Relaxed surfaces of ScTi2Os3 (P4/mmm)

Miller indices refer to the conventional cell with roughly a = 3.1 Å, c = 9.4 Å. A slab's termination, or an adsorbate's site, needn't be the most stable one. Unless it was free, the lattice is the bulk crystal's, which may come from another functional.

A (001) slab (6 Os, 2 Sc and 4 Ti atoms), relaxed in PBEsol with the first 6 atoms held:
12
Lattice="3.0875 0 0 0 3.0875 0 0 0 31.9786" pbc="T T F"
Os 1.544 1.544 12.142
Ti 0 0 13.688
Os 1.544 1.544 15.145
Sc 0 0 16.833
Os 1.544 1.544 18.522
Ti 0 0 19.979
Sc 0 0 7.524
Os 1.544 1.544 9.088
Ti 0 0 10.625
Os 1.544 1.544 21.501
Ti 0 0 23.082
Os 1.544 1.544 24.381

A (001) slab (12 Os, 4 Sc and 8 Ti atoms), relaxed in PBEsol:
24
Lattice="4.3664 0 0 0 4.3664 0 0 0 33.6669" pbc="T T F"
Sc 0 0 7.648
Os 2.183 0 9.187
Os 0 2.183 9.187
Ti 0 0 10.649
Ti 2.183 2.183 10.56
Os 2.183 0 12.164
Os 0 2.183 12.164
Ti 0 0 13.715
Ti 2.183 2.183 13.682
Os 2.183 0 15.155
Os 0 2.183 15.155
Sc 0 0 16.843
Sc 2.183 2.183 16.824
Os 2.183 0 18.512
Os 0 2.183 18.512
Ti 0 0 19.984
Ti 2.183 2.183 19.951
Os 2.183 0 21.503
Os 0 2.183 21.503
Ti 2.183 2.183 23.017
Ti 0 0 23.107
Os 2.183 0 24.48
Os 0 2.183 24.48
Sc 2.183 2.183 26.019

A (110) slab (15 Os, 5 Sc and 10 Ti atoms), relaxed in PBEsol:
30
Lattice="4.3664 0 0 0 9.3834 0 0 0 23.6328" pbc="T T F"
Sc 0 0 7.263
Os 2.183 1.759 7.531
Ti 0 3.181 7.539
Ti 0 6.203 7.539
Os 2.183 7.624 7.531
Os 2.183 4.692 7.624
Sc 2.183 0 9.574
Os 0 1.654 9.624
Os 0 7.729 9.624
Ti 2.183 3.124 9.653
Os 0 4.692 9.671
Ti 2.183 6.26 9.653
Sc 0 0 11.816
Os 2.183 1.655 11.816
Ti 0 3.126 11.816
Os 2.183 4.692 11.816
Ti 0 6.257 11.816
Os 2.183 7.728 11.816
Os 0 1.654 14.009
Ti 2.183 3.124 13.98
Os 0 4.692 13.962
Ti 2.183 6.26 13.98
Os 0 7.729 14.009
Sc 2.183 0 14.059
Os 2.183 4.692 16.008
Os 2.183 1.759 16.101
Ti 0 3.181 16.094
Ti 0 6.203 16.094
Os 2.183 7.624 16.101
Sc 0 0 16.37

A (103) slab (15 Os, 5 Sc and 10 Ti atoms), relaxed in PBEsol:
30
Lattice="3.0875 0 0 0 13.185 0 0 0 23.8639" pbc="T T F"
Sc 0 6.703 7.446
Os 1.544 4.304 7.533
Ti 0 2.254 7.586
Ti 0 11.103 7.617
Os 1.544 0.032 7.708
Os 1.544 9.03 7.698
Ti 0 0.095 9.75
Os 1.544 2.243 9.68
Sc 0 4.532 9.717
Ti 0 8.913 9.731
Os 1.544 6.799 9.77
Os 1.544 11.089 9.788
Os 1.544 0.049 11.876
Sc 0 2.34 11.932
Ti 0 6.755 11.912
Os 1.544 8.932 11.932
Os 1.544 4.631 11.988
Ti 0 11.109 11.952
Sc 0 0.148 14.147
Ti 0 4.585 14.114
Os 1.544 6.776 14.076
Ti 0 8.952 14.133
Os 1.544 11.065 14.094
Os 1.544 2.437 14.184
Os 1.544 4.648 16.156
Ti 0 6.762 16.247
Os 1.544 8.835 16.166
Os 1.544 0.376 16.331
Ti 0 2.426 16.278
Sc 0 11.162 16.418

A (101) slab (15 Os, 5 Sc and 10 Ti atoms), relaxed in PBEsol:
30
Lattice="3.0875 0 0 0 9.8783 0 0 0 28.5976" pbc="T T F"
Ti 0 5.744 7.607
Os 1.544 1.485 7.7
Sc 0 9.047 8.271
Os 1.544 4.006 8.492
Os 1.544 6.886 9.269
Ti 0 2.026 9.524
Os 1.544 0.129 10.372
Ti 0 4.975 10.44
Sc 0 7.959 11.306
Os 1.544 3.018 11.434
Os 1.544 5.886 12.306
Ti 0 1.037 12.363
Ti 0 4.01 13.349
Os 1.544 9.053 13.326
Os 1.544 2.044 14.299
Sc 0 6.983 14.299
Ti 0 0.078 15.249
Os 1.544 4.914 15.272
Ti 0 3.051 16.234
Os 1.544 8.08 16.292
Os 1.544 1.071 17.163
Sc 0 6.007 17.292
Os 1.544 3.96 18.226
Ti 0 8.992 18.158
Ti 0 2.062 19.074
Os 1.544 7.081 19.329
Os 1.544 0.083 20.105
Sc 0 4.92 20.327
Os 1.544 2.603 20.897
Ti 0 8.223 20.991
